Relaxed structures from a DFT study of a Si dangling bond (backed by three Si) near the interface of SiO2 on Si0.75Ge0.25(001) strained to Si

They can include metastable forms and reference structures, such as a clean host or a free molecule. Learned potentials proposed many of the starting structures, and made any amorphous part.

A reaction's end (FGe20H6O69Si113, net moment 1 μB), relaxed in r2SCAN:
209
Lattice="10.8886 0 0 0 10.8886 0 0.5327 0.1803 30.2467" pbc="T T T"
O 2.792 8.204 0.117
O 8.358 2.671 0.216
Si 4.434 4.122 0.636
Si 1.663 7.093 0.593
Si 7.935 7.282 0.62
Si 3.877 9.343 0.616
Si 1.339 1.323 0.741
Si 7.257 1.56 0.744
Si 9.297 9.168 0.748
Si 9.507 3.695 0.819
H 6.384 7.383 1.387
Si 2.807 5.4 1.837
Si 8.431 5.449 1.932
Si 2.838 0.056 1.991
Si 0.158 8.215 1.999
Si 5.708 2.777 2.051
Si 5.351 8.289 2.114
Si 8.286 10.838 2.074
Si 0.049 2.551 2.207
Si 4.239 1.414 3.329
Si 1.498 4.051 3.312
Si 4.094 6.752 3.346
Si 7.01 4.175 3.384
Si 9.704 6.824 3.356
Si 6.867 9.54 3.412
Si 1.495 9.571 3.381
Si 9.58 1.259 3.536
Si 2.879 2.756 4.71
Ge 0.136 5.406 4.746
Ge 5.528 5.448 4.749
Si 2.828 8.173 4.729
Si 8.292 8.163 4.709
Si 8.3 2.764 4.781
Ge 5.515 10.907 4.79
Ge 0.107 10.819 4.856
Ge 1.513 1.397 6.152
Ge 6.922 1.415 6.181
Si 4.184 4.076 6.162
Si 9.658 4.062 6.177
Ge 1.492 6.825 6.168
Ge 6.934 6.838 6.155
Si 4.158 9.503 6.158
Si 9.595 9.466 6.196
Si 2.859 5.442 7.548
Si 8.295 5.425 7.524
Si 5.539 8.194 7.541
Si 2.836 10.875 7.537
Si 8.284 10.887 7.547
Si 11.01 2.729 7.559
Si 5.535 2.753 7.558
Si 10.971 8.148 7.558
Si 4.173 1.379 8.881
Si 9.634 1.368 8.917
Si 1.507 4.066 8.902
Si 6.942 4.079 8.903
Si 4.196 6.827 8.915
Si 9.628 6.783 8.901
Si 1.468 9.511 8.891
Si 6.911 9.537 8.903
Si 8.28 8.161 10.233
Si 2.873 2.736 10.28
Si 8.294 2.742 10.295
Ge 5.565 5.435 10.295
Ge 10.994 5.398 10.279
Si 2.841 8.197 10.279
Ge 5.515 10.908 10.276
Ge 10.988 10.858 10.3
Ge 1.524 1.367 11.688
Ge 6.883 1.414 11.706
Si 4.211 4.065 11.7
Si 9.648 4.058 11.711
Ge 1.505 6.789 11.678
Ge 6.963 6.828 11.707
Si 9.588 9.471 11.652
Si 4.156 9.563 11.689
Si 10.929 8.101 13.012
Si 5.546 8.233 13.006
Si 8.215 10.821 12.991
Si 11.031 2.714 13.056
Si 2.904 5.43 13.074
Si 8.327 5.428 13.102
Si 2.851 10.901 13.141
Si 5.53 2.78 13.167
Si 9.597 1.284 14.256
Si 1.412 9.426 14.32
Si 1.548 4.054 14.414
Si 4.261 6.882 14.379
Si 6.872 9.526 14.434
Si 6.97 4.132 14.51
Si 9.641 6.797 14.504
Si 4.178 1.416 14.566
Si 10.891 10.75 15.59
Si 8.368 2.648 15.707
Si 2.799 8.156 15.705
Ge 11.084 5.408 15.823
Ge 5.766 5.739 15.849
Si 8.268 8.22 15.807
Si 3.023 2.973 15.948
Ge 5.572 10.915 15.913
O 1.071 0.894 16.288
Si 10.071 3.614 16.988
Si 4.205 4.6 17.089
Si 1.811 6.572 17.124
Si 3.949 9.608 17.101
Si 9.415 9.757 17.102
Si 7.293 1.16 17.159
Si 0.808 2.003 17.441
O 2.315 2.622 17.448
Ge 6.936 7.183 17.502
O 3.023 5.603 17.654
O 8.364 10.903 17.657
H 3.018 10.533 17.807
O 5.013 3.978 18.358
H 9.643 3.978 18.35
O 1.105 7.22 18.438
O 9.99 8.969 18.424
O 6.801 2.013 18.46
Si 5.337 8.565 18.615
O 11.203 1.197 18.754
Si 6.318 3.412 19.116
O 7.544 4.483 19.153
O 9.593 6.416 19.181
Si 10.632 7.673 19.17
Si 8.011 6.035 19.379
O 5.931 9.86 19.456
O 4.764 7.529 19.763
Si 10.927 1.233 20.343
O 5.85 3.121 20.619
O 9.337 1.174 20.706
O 11.042 8.133 20.664
O 0.678 2.604 20.877
O 4.66 0.797 21.032
O 7.755 6.352 20.966
Si 5.644 10.411 20.96
O 0.712 10.776 20.962
O 3.264 2.97 21.247
Si 4.57 7.668 21.372
Si 4.724 2.353 21.479
O 1.596 4.968 21.611
Si 10.946 9.44 21.612
O 7.05 10.885 21.572
O 3.045 7.267 21.721
Si 8.604 0.256 21.837
Si 1.782 3.349 21.782
O 4.937 9.198 21.781
O 9.369 9.719 21.876
O 5.528 6.671 22.198
Si 7.031 6.124 22.405
Si 2.334 6.067 22.541
O 7.022 4.56 22.852
O 5.225 2.547 23.01
O 0.815 9.163 23.002
O 8.745 0.988 23.262
O 1.506 2.831 23.285
O 3.476 5.237 23.335
O 1.335 6.678 23.646
O 7.711 6.982 23.6
Si 6.234 3.522 23.828
H 1.975 3.219 24.03
Si 0.678 8.057 24.169
O 10.027 7.764 24.468
Si 8.106 1.222 24.719
O 7.232 2.584 24.681
O 5.382 4.409 24.882
Si 3.944 5.132 24.87
Si 8.594 7.242 24.933
O 7.197 10.821 25.135
O 2.804 4.193 25.546
O 4.04 6.597 25.531
O 1.384 8.593 25.499
O 9.346 1.437 25.733
O 8.742 5.845 25.751
O 7.978 8.395 25.897
O 5.457 8.833 25.916
H 2.866 10.591 25.989
Si 6.891 9.574 26.137
O 0.781 2.715 26.334
Si 4.556 7.674 26.627
Si 2.178 9.454 26.611
Si 10.185 2.261 26.832
Si 2.041 3.591 26.834
O 9.383 3.628 27.176
Si 8.964 5.195 27.217
O 3.275 8.433 27.269
O 3.077 2.641 27.63
O 6.909 10.204 27.636
O 5.242 4.175 27.652
O 5.403 6.84 27.733
O 1.129 10.016 27.707
O 1.606 4.833 27.762
O 5.34 1.452 27.96
O 7.581 5.297 28.028
O 10.147 6.032 27.975
O 10.396 1.247 28.082
Si 4.553 2.833 28.258
Si 6.013 5.457 28.319
Si 6.138 0.246 28.709
Si 0.572 5.529 28.788
Si 11.115 10.846 28.756
O 10.026 9.848 29.427
O 1.369 6.729 29.523
F 7.671 7.543 29.47
O 5.106 10.203 29.548
O 7.204 0.957 29.686
O 10.973 4.401 29.834
O 4.47 3.114 29.853
O 5.771 5.389 29.932
O 1.133 0.429 30
H 2.41 2.565 30.138

A reaction's end (FGe20H6O69Si113, net moment 1 μB), relaxed in r2SCAN:
209
Lattice="10.8886 0 0 0 10.8886 0 0.5327 0.1803 30.2467" pbc="T T T"
O 8.351 2.694 0.239
O 2.846 8.195 0.153
Si 9.232 8.78 0.536
Si 4.446 4.078 0.628
Si 1.705 7.085 0.588
Si 3.928 9.344 0.644
Si 1.27 1.304 0.716
Si 7.308 1.523 0.744
Si 9.44 3.788 0.833
Si 7.313 7.393 0.839
Si 2.847 5.39 1.853
Si 8.276 5.517 1.944
Si 2.814 0.061 1.972
Si 0.155 8.2 1.986
Si 5.501 8.236 2.027
Si 5.723 2.728 2.062
Si 8.352 10.791 2.071
Si 10.916 2.614 2.19
Si 4.225 1.398 3.327
Si 1.506 4.063 3.314
Si 4.171 6.766 3.304
Si 9.682 6.816 3.333
Si 7.001 4.142 3.406
Si 1.48 9.571 3.365
Si 6.883 9.559 3.408
Si 9.589 1.271 3.516
Si 2.882 2.759 4.715
Ge 0.13 5.413 4.737
Si 2.855 8.171 4.689
Si 8.308 8.184 4.713
Si 8.307 2.757 4.8
Ge 5.535 5.442 4.757
Ge 0.117 10.835 4.85
Ge 5.524 10.915 4.793
Ge 1.508 6.832 6.138
Ge 6.953 6.837 6.148
Si 4.167 9.499 6.146
Ge 1.524 1.398 6.157
Ge 6.928 1.414 6.191
Si 4.189 4.078 6.165
Si 9.669 4.064 6.181
Si 9.611 9.48 6.196
Si 2.86 5.449 7.544
Si 8.309 5.43 7.528
Si 5.551 8.191 7.535
Si 10.996 8.156 7.547
Si 2.851 10.874 7.535
Si 0.132 2.731 7.563
Si 5.544 2.76 7.565
Si 8.292 10.887 7.555
Si 4.183 1.381 8.882
Si 9.641 1.373 8.92
Si 1.514 4.072 8.904
Si 6.952 4.086 8.907
Si 4.203 6.831 8.911
Si 9.647 6.793 8.895
Si 1.481 9.515 8.892
Si 6.917 9.536 8.904
Si 8.292 8.164 10.232
Si 2.881 2.74 10.282
Si 8.302 2.748 10.299
Ge 5.571 5.441 10.297
Ge 11.004 5.406 10.281
Si 2.852 8.202 10.281
Ge 5.524 10.911 10.279
Ge 10.997 10.863 10.301
Ge 1.531 1.373 11.689
Ge 6.891 1.419 11.71
Si 4.219 4.07 11.702
Si 9.655 4.066 11.714
Ge 1.515 6.795 11.681
Ge 6.973 6.834 11.707
Si 9.596 9.476 11.652
Si 4.165 9.569 11.692
Si 10.936 8.106 13.014
Si 5.555 8.239 13.008
Si 8.223 10.827 12.993
Si 11.038 2.721 13.059
Si 2.911 5.435 13.077
Si 8.333 5.434 13.105
Si 2.857 10.907 13.143
Si 5.537 2.785 13.17
Si 9.603 1.292 14.259
Si 1.417 9.434 14.323
Si 1.555 4.061 14.418
Si 4.267 6.889 14.381
Si 6.879 9.532 14.437
Si 6.975 4.138 14.514
Si 9.646 6.804 14.506
Si 4.183 1.423 14.569
Si 10.896 10.756 15.594
Si 8.373 2.655 15.711
Si 2.804 8.162 15.707
Ge 11.089 5.416 15.826
Si 8.273 8.225 15.811
Ge 5.769 5.746 15.853
Ge 5.577 10.921 15.914
Si 3.026 2.978 15.954
O 1.073 0.9 16.296
Si 10.076 3.622 16.99
Si 4.208 4.608 17.094
Si 1.814 6.581 17.13
Si 3.953 9.616 17.101
Si 9.418 9.763 17.106
Si 7.296 1.167 17.162
Si 0.81 2.01 17.448
O 2.318 2.628 17.454
Ge 6.938 7.189 17.507
O 3.027 5.612 17.658
O 8.367 10.91 17.66
H 3.022 10.542 17.804
O 5.016 3.985 18.362
H 9.648 3.989 18.352
O 1.107 7.228 18.445
O 9.994 8.976 18.428
O 6.801 2.018 18.463
Si 5.337 8.574 18.619
O 11.199 1.207 18.761
Si 6.321 3.417 19.12
O 7.549 4.486 19.15
O 9.595 6.426 19.191
Si 10.635 7.683 19.178
Si 8.013 6.038 19.382
O 5.927 9.872 19.458
O 4.76 7.54 19.765
Si 10.926 1.247 20.351
O 5.853 3.129 20.622
O 9.337 1.19 20.72
O 11.045 8.148 20.671
O 0.679 2.621 20.876
O 4.655 0.809 21.032
O 7.748 6.347 20.967
Si 5.641 10.424 20.961
O 0.711 10.791 20.97
O 3.264 2.993 21.241
Si 4.565 7.68 21.375
Si 4.72 2.366 21.479
O 1.586 4.986 21.625
Si 10.947 9.455 21.621
O 7.047 10.898 21.57
O 3.04 7.282 21.725
Si 8.6 0.268 21.845
Si 1.782 3.366 21.784
O 4.935 9.21 21.782
O 9.368 9.731 21.88
O 5.523 6.68 22.198
Si 7.024 6.127 22.407
Si 2.329 6.086 22.552
O 7.009 4.566 22.864
O 5.213 2.557 23.012
O 0.813 9.181 23.013
O 8.731 0.991 23.275
O 1.511 2.836 23.283
O 3.472 5.252 23.338
O 7.711 6.989 23.592
O 1.341 6.704 23.664
Si 6.219 3.528 23.838
H 1.968 3.233 24.032
Si 0.674 8.08 24.186
O 10.021 7.783 24.469
Si 8.087 1.221 24.731
O 7.212 2.584 24.691
O 5.364 4.413 24.892
Si 3.928 5.141 24.876
Si 8.591 7.245 24.927
O 7.178 10.816 25.143
O 2.778 4.207 25.542
O 4.019 6.605 25.54
O 1.365 8.623 25.522
O 9.324 1.434 25.749
O 8.747 5.842 25.732
O 7.958 8.386 25.894
O 5.436 8.835 25.951
Si 6.879 9.567 26.147
H 2.802 10.621 26.115
O 0.782 2.687 26.325
Si 4.533 7.67 26.65
Si 2.131 9.447 26.684
Si 10.182 2.256 26.836
Si 2.042 3.564 26.828
O 9.401 3.636 27.176
Si 8.987 5.206 27.203
O 3.248 8.419 27.299
O 3.107 2.614 27.582
O 6.925 10.193 27.645
O 5.275 4.154 27.655
O 5.381 6.815 27.742
O 1.608 4.768 27.801
O 1.063 9.948 27.798
O 10.195 6.048 27.918
O 5.363 1.443 27.961
O 7.604 5.313 28.016
O 10.394 1.252 28.092
Si 4.564 2.818 28.247
Si 6.032 5.446 28.318
Si 6.16 0.243 28.714
Si 0.591 5.547 28.781
Si 11.014 10.816 28.798
O 9.835 9.891 29.405
O 1.47 6.711 29.488
F 7.455 7.469 29.522
O 5.127 10.214 29.563
O 7.23 0.965 29.679
O 4.431 3.097 29.843
O 10.921 4.497 29.867
O 5.789 5.342 29.932
H 2.333 2.463 30.01
O 0.995 0.362 30.087
H 10.119 7.607 30.14

A reaction's end (FGe20H6O69Si113, net moment 1 μB), relaxed in r2SCAN:
209
Lattice="10.8886 0 0 0 10.8886 0 0.5327 0.1803 30.2467" pbc="T T T"
O 2.819 8.191 0.138
O 8.338 2.695 0.244
Si 4.392 4.138 0.645
Si 1.665 7.097 0.592
Si 3.947 9.309 0.608
Si 1.276 1.254 0.704
Si 7.252 1.562 0.759
Si 9.451 3.765 0.835
Si 9.149 9.096 0.801
Si 7.491 7.363 0.898
Si 2.811 5.423 1.863
Si 5.574 8.191 1.944
Si 2.836 0.026 1.956
Si 5.68 2.771 2.04
Si 8.339 5.489 2.007
Si 0.113 8.19 1.975
Si 8.289 10.858 2.106
Si 0.066 2.604 2.172
Si 4.218 1.4 3.314
Si 1.508 4.068 3.326
Si 4.205 6.774 3.272
Si 1.483 9.549 3.344
Si 6.999 4.128 3.412
Si 9.712 6.798 3.385
Si 6.856 9.538 3.402
Si 9.629 1.276 3.519
Si 2.885 2.754 4.708
Ge 5.54 5.442 4.748
Si 2.877 8.172 4.664
Si 8.302 8.18 4.707
Si 8.322 2.744 4.787
Ge 0.156 5.407 4.772
Ge 0.134 10.815 4.841
Ge 5.514 10.912 4.782
Ge 1.548 6.832 6.141
Ge 6.953 6.837 6.146
Si 4.164 9.504 6.141
Ge 1.527 1.392 6.15
Ge 6.937 1.402 6.18
Si 4.197 4.073 6.158
Si 9.67 4.057 6.182
Si 9.615 9.47 6.188
Si 2.879 5.442 7.546
Si 8.31 5.427 7.523
Si 5.551 8.193 7.527
Si 11.009 8.151 7.533
Si 2.852 10.872 7.533
Si 8.3 10.879 7.547
Si 0.134 2.722 7.558
Si 5.556 2.754 7.551
Si 4.192 1.379 8.873
Si 9.644 1.366 8.917
Si 1.52 4.066 8.896
Si 6.955 4.082 8.901
Si 4.214 6.829 8.911
Si 9.657 6.789 8.884
Si 1.483 9.513 8.888
Si 6.923 9.531 8.896
Si 8.301 8.16 10.223
Si 2.888 2.737 10.273
Si 8.306 2.744 10.292
Ge 5.58 5.438 10.294
Ge 11.009 5.401 10.273
Si 2.856 8.198 10.274
Ge 5.531 10.908 10.271
Ge 11.001 10.858 10.297
Si 9.601 9.472 11.648
Ge 1.538 1.37 11.682
Ge 6.897 1.415 11.703
Si 4.224 4.068 11.696
Si 9.66 4.061 11.706
Ge 1.518 6.791 11.673
Ge 6.983 6.83 11.701
Si 4.17 9.566 11.683
Si 10.942 8.102 13.009
Si 5.56 8.235 12.998
Si 8.229 10.824 12.988
Si 11.043 2.718 13.051
Si 2.914 5.431 13.069
Si 8.34 5.429 13.1
Si 2.863 10.903 13.136
Si 5.542 2.782 13.163
Si 9.61 1.289 14.255
Si 1.422 9.43 14.316
Si 1.557 4.058 14.41
Si 4.269 6.887 14.372
Si 6.883 9.529 14.427
Si 6.981 4.134 14.507
Si 9.653 6.798 14.501
Si 4.189 1.42 14.561
Si 10.901 10.752 15.589
Si 8.378 2.651 15.708
Si 2.808 8.159 15.703
Ge 11.094 5.411 15.823
Ge 5.77 5.742 15.841
Si 8.276 8.221 15.799
Si 3.028 2.974 15.944
Ge 5.583 10.918 15.905
O 1.08 0.885 16.302
Si 10.084 3.614 16.988
Si 4.209 4.603 17.082
Si 1.818 6.577 17.127
Si 3.959 9.615 17.095
Si 9.422 9.757 17.095
Si 7.301 1.16 17.156
Si 0.819 2.003 17.448
O 2.325 2.623 17.446
Ge 6.939 7.188 17.49
O 3.031 5.607 17.653
O 8.372 10.904 17.653
H 3.029 10.542 17.799
O 5.018 3.974 18.347
H 9.662 3.979 18.351
O 1.112 7.221 18.445
O 9.999 8.971 18.417
O 6.802 2.006 18.46
Si 5.348 8.578 18.611
O 11.216 1.209 18.77
Si 6.324 3.412 19.105
O 7.554 4.478 19.12
O 9.595 6.42 19.177
Si 10.634 7.677 19.17
Si 8.011 6.032 19.354
O 5.943 9.875 19.449
O 4.772 7.548 19.762
Si 10.929 1.248 20.358
O 5.859 3.142 20.612
O 9.337 1.2 20.716
O 11.031 8.144 20.667
O 0.683 2.619 20.891
O 7.729 6.339 20.934
Si 5.637 10.444 20.942
O 4.647 0.827 20.994
O 0.697 10.785 20.983
O 3.268 3.013 21.235
Si 4.569 7.703 21.369
Si 4.722 2.377 21.463
O 1.59 4.992 21.64
Si 10.918 9.448 21.619
O 7.033 10.933 21.567
O 3.046 7.289 21.715
Si 8.591 0.28 21.837
Si 1.788 3.372 21.79
O 4.92 9.24 21.767
O 9.337 9.731 21.858
O 5.536 6.73 22.211
Si 7.026 6.138 22.385
Si 2.345 6.096 22.552
O 6.969 4.584 22.849
O 5.214 2.548 22.999
O 0.755 9.17 23.025
O 8.744 0.993 23.272
O 1.532 2.839 23.291
O 3.493 5.27 23.342
O 7.775 6.972 23.548
O 1.375 6.717 23.676
Si 6.202 3.536 23.826
H 1.977 3.257 24.037
Si 0.68 8.073 24.205
O 10.06 7.705 24.56
Si 8.077 1.248 24.714
O 7.236 2.628 24.665
O 5.336 4.381 24.904
Si 3.917 5.139 24.887
Si 8.576 7.249 24.925
O 7.107 10.884 25.102
O 2.731 4.226 25.532
O 1.394 8.663 25.511
O 4.036 6.589 25.577
O 7.929 8.48 25.75
O 9.302 1.435 25.758
O 8.625 5.873 25.795
O 5.405 8.864 25.952
Si 6.843 9.62 26.096
H 2.836 10.638 26.17
O 0.745 2.704 26.404
Si 4.542 7.681 26.666
Si 2.15 9.454 26.697
Si 2.033 3.577 26.84
Si 10.134 2.252 26.872
O 9.331 3.627 27.197
Si 8.948 5.216 27.242
O 3.244 8.407 27.318
O 3.127 2.627 27.549
O 6.918 10.265 27.59
O 5.283 4.194 27.671
O 1.664 4.783 27.839
O 5.427 6.864 27.76
O 1.065 9.947 27.806
O 10.22 6.014 27.883
O 5.371 1.495 28.01
O 10.331 1.195 28.105
O 7.616 5.343 28.145
Si 4.556 2.863 28.261
Si 6.029 5.479 28.355
F 8.309 8.004 28.364
H 8.916 8.699 28.594
Si 6.156 0.258 28.709
Si 0.59 5.533 28.781
Si 10.999 10.778 28.808
O 9.878 9.731 29.416
O 1.376 6.744 29.512
O 5.116 10.194 29.514
O 7.239 0.92 29.704
O 4.367 3.171 29.844
O 10.908 4.467 29.845
H 2.322 2.333 29.915
O 5.738 5.412 29.957
O 0.892 0.324 30.147

A reaction's end (FGe20H6O69Si113, net moment 1 μB), relaxed in r2SCAN:
209
Lattice="10.8886 0 0 0 10.8886 0 0.5327 0.1803 30.2467" pbc="T T T"
O 2.833 8.199 0.148
O 8.329 2.703 0.249
Si 7.744 7.34 0.516
Si 4.426 4.134 0.612
Si 1.665 7.111 0.58
Si 3.979 9.29 0.622
Si 1.333 1.305 0.709
Si 7.247 1.572 0.775
Si 9.414 3.796 0.843
Si 9.198 9.208 0.771
Si 2.823 5.425 1.83
Si 2.854 0.029 1.98
Si 8.253 5.495 2.014
Si 0.111 8.22 1.959
Si 5.604 8.162 1.97
Si 5.674 2.78 2.052
Si 8.293 10.889 2.126
Si 0.054 2.614 2.167
Si 4.223 1.405 3.328
Si 1.511 4.077 3.303
Si 4.195 6.783 3.269
Si 9.68 6.819 3.343
Si 1.481 9.554 3.348
Si 6.964 4.141 3.442
Si 6.87 9.533 3.399
Si 9.62 1.308 3.533
Si 2.875 2.762 4.712
Ge 0.133 5.415 4.736
Si 2.863 8.174 4.675
Si 8.304 8.187 4.718
Si 8.306 2.76 4.809
Ge 5.506 5.453 4.772
Ge 0.127 10.827 4.842
Ge 5.513 10.901 4.783
Ge 1.518 6.83 6.133
Ge 6.942 6.843 6.149
Si 4.158 9.501 6.144
Ge 1.52 1.398 6.153
Ge 6.927 1.398 6.186
Si 4.176 4.076 6.174
Si 9.665 4.074 6.181
Si 9.613 9.481 6.195
Si 8.302 5.435 7.529
Si 5.543 8.195 7.536
Si 10.999 8.154 7.541
Si 2.845 10.876 7.536
Si 11.014 2.73 7.56
Si 5.543 2.753 7.557
Si 2.853 5.446 7.551
Si 8.292 10.882 7.556
Si 4.181 1.381 8.881
Si 9.637 1.372 8.92
Si 1.506 4.068 8.905
Si 6.948 4.082 8.902
Si 4.199 6.83 8.912
Si 9.645 6.795 8.892
Si 1.478 9.514 8.891
Si 6.913 9.534 8.905
Si 8.29 8.162 10.232
Si 2.877 2.739 10.28
Si 8.297 2.745 10.298
Ge 5.568 5.437 10.293
Ge 10.995 5.403 10.281
Si 2.848 8.2 10.281
Ge 5.52 10.909 10.279
Ge 10.994 10.86 10.3
Ge 1.528 1.37 11.688
Ge 6.887 1.416 11.709
Si 4.215 4.068 11.7
Si 9.65 4.062 11.713
Ge 1.509 6.791 11.679
Ge 6.97 6.829 11.704
Si 9.593 9.474 11.652
Si 4.16 9.566 11.691
Si 10.932 8.102 13.013
Si 5.55 8.234 13.005
Si 8.219 10.824 12.992
Si 11.033 2.717 13.057
Si 2.906 5.431 13.075
Si 8.328 5.43 13.105
Si 2.853 10.903 13.143
Si 5.533 2.782 13.168
Si 9.599 1.287 14.259
Si 1.412 9.429 14.321
Si 1.55 4.056 14.415
Si 4.262 6.885 14.38
Si 6.875 9.527 14.434
Si 6.971 4.133 14.513
Si 9.642 6.799 14.505
Si 4.18 1.419 14.566
Si 10.891 10.75 15.592
Si 8.369 2.65 15.712
Si 2.798 8.158 15.706
Ge 11.085 5.409 15.826
Ge 5.763 5.74 15.85
Si 8.268 8.22 15.809
Ge 5.574 10.917 15.909
Si 3.022 2.973 15.951
O 1.071 0.893 16.292
Si 10.073 3.614 16.992
Si 4.202 4.602 17.09
Si 1.808 6.575 17.129
Si 3.95 9.614 17.096
Si 9.414 9.756 17.105
Si 7.292 1.16 17.161
Si 0.808 2.001 17.447
O 2.315 2.621 17.451
Ge 6.933 7.181 17.502
O 3.021 5.605 17.656
O 8.363 10.904 17.658
H 3.02 10.539 17.802
O 5.008 3.977 18.359
H 9.646 3.98 18.354
O 1.1 7.22 18.445
O 9.987 8.968 18.427
O 6.792 2.008 18.462
Si 5.333 8.567 18.609
O 11.204 1.193 18.76
Si 6.311 3.408 19.118
O 7.54 4.475 19.147
O 9.585 6.415 19.185
Si 10.625 7.672 19.176
Si 8.004 6.028 19.38
O 5.931 9.857 19.454
O 4.744 7.534 19.749
Si 10.922 1.226 20.348
O 5.841 3.121 20.62
O 9.331 1.168 20.704
O 11.028 8.132 20.672
O 0.672 2.596 20.886
O 4.652 0.793 21.022
O 7.742 6.334 20.966
Si 5.638 10.408 20.956
O 0.704 10.77 20.97
O 3.255 2.965 21.255
Si 4.551 7.668 21.358
Si 4.717 2.347 21.48
O 1.583 4.966 21.603
Si 10.935 9.437 21.624
O 7.041 10.884 21.573
O 3.025 7.27 21.709
Si 8.594 0.26 21.841
Si 1.774 3.349 21.788
O 4.928 9.194 21.773
O 9.359 9.722 21.889
O 5.503 6.658 22.174
Si 7.005 6.117 22.401
Si 2.322 6.067 22.531
O 6.992 4.56 22.869
O 5.222 2.527 23.01
O 0.8 9.158 23.016
O 8.732 1.005 23.258
O 1.495 2.844 23.295
O 3.463 5.233 23.321
O 1.332 6.675 23.645
O 7.673 6.994 23.587
Si 6.21 3.512 23.841
H 1.924 3.274 24.042
Si 0.658 8.042 24.175
O 10.006 7.729 24.446
Si 8.11 1.232 24.725
O 7.218 2.584 24.697
O 5.332 4.379 24.891
Si 3.922 5.155 24.86
Si 8.567 7.226 24.915
O 7.219 10.819 25.146
O 4.065 6.636 25.476
O 1.341 8.573 25.52
O 2.742 4.291 25.568
O 9.364 1.455 25.721
O 8.689 5.812 25.712
O 7.974 8.38 25.893
O 5.459 8.862 25.95
H 2.813 10.576 26.014
Si 6.91 9.575 26.151
O 0.79 2.735 26.382
Si 4.559 7.679 26.618
Si 2.144 9.427 26.633
Si 10.184 2.267 26.846
Si 2.075 3.592 26.862
O 9.352 3.62 27.187
Si 8.996 5.207 27.184
O 3.261 8.409 27.263
O 3.189 2.632 27.527
O 5.394 4.149 27.649
O 6.966 10.202 27.649
O 5.393 6.808 27.702
O 1.099 9.974 27.745
O 10.281 6.02 27.779
O 1.69 4.738 27.923
O 5.414 1.448 27.973
O 10.388 1.235 28.084
O 7.671 5.419 28.083
Si 4.631 2.836 28.228
Si 6.078 5.477 28.322
Si 6.183 0.229 28.724
Si 0.591 5.559 28.775
Si 11.072 10.819 28.772
O 9.958 9.847 29.438
O 1.391 6.773 29.487
F 7.24 7.776 29.533
O 5.119 10.2 29.535
O 7.236 0.924 29.728
O 4.454 3.142 29.814
O 10.836 4.555 29.859
O 5.796 5.389 29.928
H 9.382 6.913 29.927
O 1.072 0.394 30.035
H 2.406 2.49 30.038
